Relaxed structures from a DFT study of these cases:
- solid Cr(acac)3; molecular crystal, 4 formula units per primitive cell
- gaseous Cr(acac)3; 4 formula units per primitive cell

They can include metastable forms, forms that only their symmetry keeps from distorting, and reference structures, such as a clean host or a free molecule. Many lattices were held, and may come from another functional.

The crystal (CrC15H21O6, net moment 12 μB), relaxed in rev-vdW-DF2 with the lattice free:
{"group": "P2_1/c", "cell": {"a": 13.608, "b": 7.392, "c": 16.107, "beta": 99.4}, "sites": [["C", "4e", 0.0395, 0.7058, 0.5879], ["C", "4e", 0.0591, 0.2036, 0.4401], ["C", "4e", 0.0711, 0.0209, 0.4196], ["C", "4e", 0.1426, 0.156, 0.759], ["C", "4e", 0.1602, 0.5767, 0.9392], ["C", "4e", 0.1667, 0.7327, 0.408], ["C", "4e", 0.1941, 0.2463, 0.6942], ["C", "4e", 0.2262, 0.0734, 0.2075], ["C", "4e", 0.2697, 0.5305, 0.6503], ["C", "4e", 0.2975, 0.725, 0.669], ["C", "4e", 0.4109, 0.182, 0.9262], ["C", "4e", 0.4314, 0.6211, 0.8756], ["C", "4e", 0.4315, 0.1099, 0.8433], ["C", "4e", 0.4781, 0.1796, 0.5642], ["C", "4e", 0.4898, 0.239, 0.9876], ["Cr", "4e", 0.2628, 0.2287, 0.532], ["H", "4e", 0.006, 0.5498, 0.8862], ["H", "4e", 0.0355, 0.622, 0.6441], ["H", "4e", 0.0575, 0.6128, 0.5391], ["H", "4e", 0.074, 0.2308, 0.7652], ["H", "4e", 0.0929, 0.6769, 0.3827], ["H", "4e", 0.0994, 0.6945, 0.104], ["H", "4e", 0.1233, 0.0158, 0.7404], ["H", "4e", 0.1903, 0.1581, 0.8213], ["H", "4e", 0.2043, 0.6443, 0.4584], ["H", "4e", 0.2128, 0.7312, 0.3576], ["H", "4e", 0.2135, 0.0092, 0.2658], ["H", "4e", 0.2612, 0.7198, 0.2197], ["H", "4e", 0.2779, 0.6916, 0.1122], ["H", "4e", 0.3706, 0.0204, 0.8151], ["H", "4e", 0.3725, 0.5707, 0.9089], ["H", "4e", 0.3788, 0.7366, 0.6881], ["H", "4e", 0.4015, 0.7385, 0.8375], ["H", "4e", 0.4339, 0.2226, 0.7986], ["H", "4e", 0.4344, 0.723, 0.5256], ["H", "4e", 0.4519, 0.5179, 0.8324], ["H", "4e", 0.4969, 0.5377, 0.6492], ["O", "4e", 0.1285, 0.195, 0.9795], ["O", "4e", 0.2038, 0.1504, 0.6293], ["O", "4e", 0.2412, 0.5136, 0.9827], ["O", "4e", 0.2887, 0.0285, 0.079], ["O", "4e", 0.3178, 0.1922, 0.9333], ["O", "4e", 0.3938, 0.1533, 0.5893]]}

A free molecule (15 C, 1 Cr, 21 H and 6 O atoms, net moment 3 μB), relaxed in rev-vdW-DF2:
43
pbc="F F F"
H -2.972 -3.243 -0.096
H 3.733 -0.345 -2.257
H -0.736 3.614 2.354
H -1.43 -3.102 2.992
H -3.017 -3.455 2.233
H -2.73 -1.906 3.091
H -2.876 -1.596 -3.131
H -3.111 -3.23 -2.431
H -1.568 -2.784 -3.23
H 3.732 -2.527 0.414
H 4.298 -2.393 -1.283
H 2.875 -3.402 -0.863
H 1.658 2.013 -3.697
H 3.392 1.675 -3.386
H 2.501 2.888 -2.41
H 1.751 1.706 3.807
H 1.272 3.413 3.537
H 2.587 2.662 2.574
H -2.83 3.512 -0.385
H -2.796 4.032 1.331
H -3.664 2.541 0.837
O -0.91 -1.079 1.369
O -0.955 -0.955 -1.43
O 1.415 -1.348 -0.088
O 0.879 1.102 -1.34
O 0.981 0.927 1.4
O -1.468 1.29 0.086
C -2.236 -2.44 -0.072
C 2.8 -0.264 -1.7
C -0.558 2.711 1.772
C -1.77 -2.016 1.183
C -1.818 -1.898 -1.299
C 2.479 -1.3 -0.807
C 1.998 0.866 -1.925
C 0.631 2.002 2.01
C -1.535 2.33 0.838
C -2.279 -2.67 2.44
C -2.388 -2.421 -2.591
C 3.414 -2.469 -0.638
C 2.429 1.914 -2.917
C 1.608 2.49 3.048
C -2.775 3.165 0.659
Cr -0.011 -0.012 0

A free molecule (15 C, 1 Cr, 21 H and 6 O atoms, net moment 3 μB), relaxed in rev-vdW-DF2:
43
pbc="F F F"
H -3.581 0.181 2.522
H 2.966 -3.166 0.629
H 0.615 2.985 -3.151
H -1.44 2.784 3.272
H -3.188 2.397 3.158
H -2.374 3.367 1.886
H -3.746 -2.522 0.38
H -4.196 -2.024 2.044
H -2.795 -3.106 1.754
H 1.738 -2.025 3.662
H 3.04 -0.904 3.237
H 3.233 -2.654 2.896
H 1.256 -3.681 -2.326
H 2.884 -3.874 -1.598
H 2.543 -2.545 -2.754
H 3.612 2.234 -1.581
H 2.854 3.473 -0.569
H 2.729 3.59 -2.355
H -1.964 0.85 -3.994
H -1.461 2.565 -4.144
H -2.724 2.075 -2.968
O -0.814 1.385 1.115
O -1.414 -1.272 0.455
O 1.024 -0.622 1.546
O 0.822 -1.348 -1.154
O 1.451 1.233 -0.447
O -1.068 0.625 -1.514
C -2.691 0.136 1.895
C 2.229 -2.379 0.473
C 0.462 2.243 -2.368
C -1.887 1.285 1.815
C -2.424 -1.067 1.222
C 1.879 -1.581 1.574
C 1.693 -2.231 -0.817
C 1.485 2.07 -1.421
C -0.744 1.524 -2.373
C -2.261 2.524 2.586
C -3.357 -2.24 1.371
C 2.521 -1.82 2.916
C 2.133 -3.147 -1.929
C 2.739 2.9 -1.502
C -1.774 1.783 -3.441
Cr 0 0 0
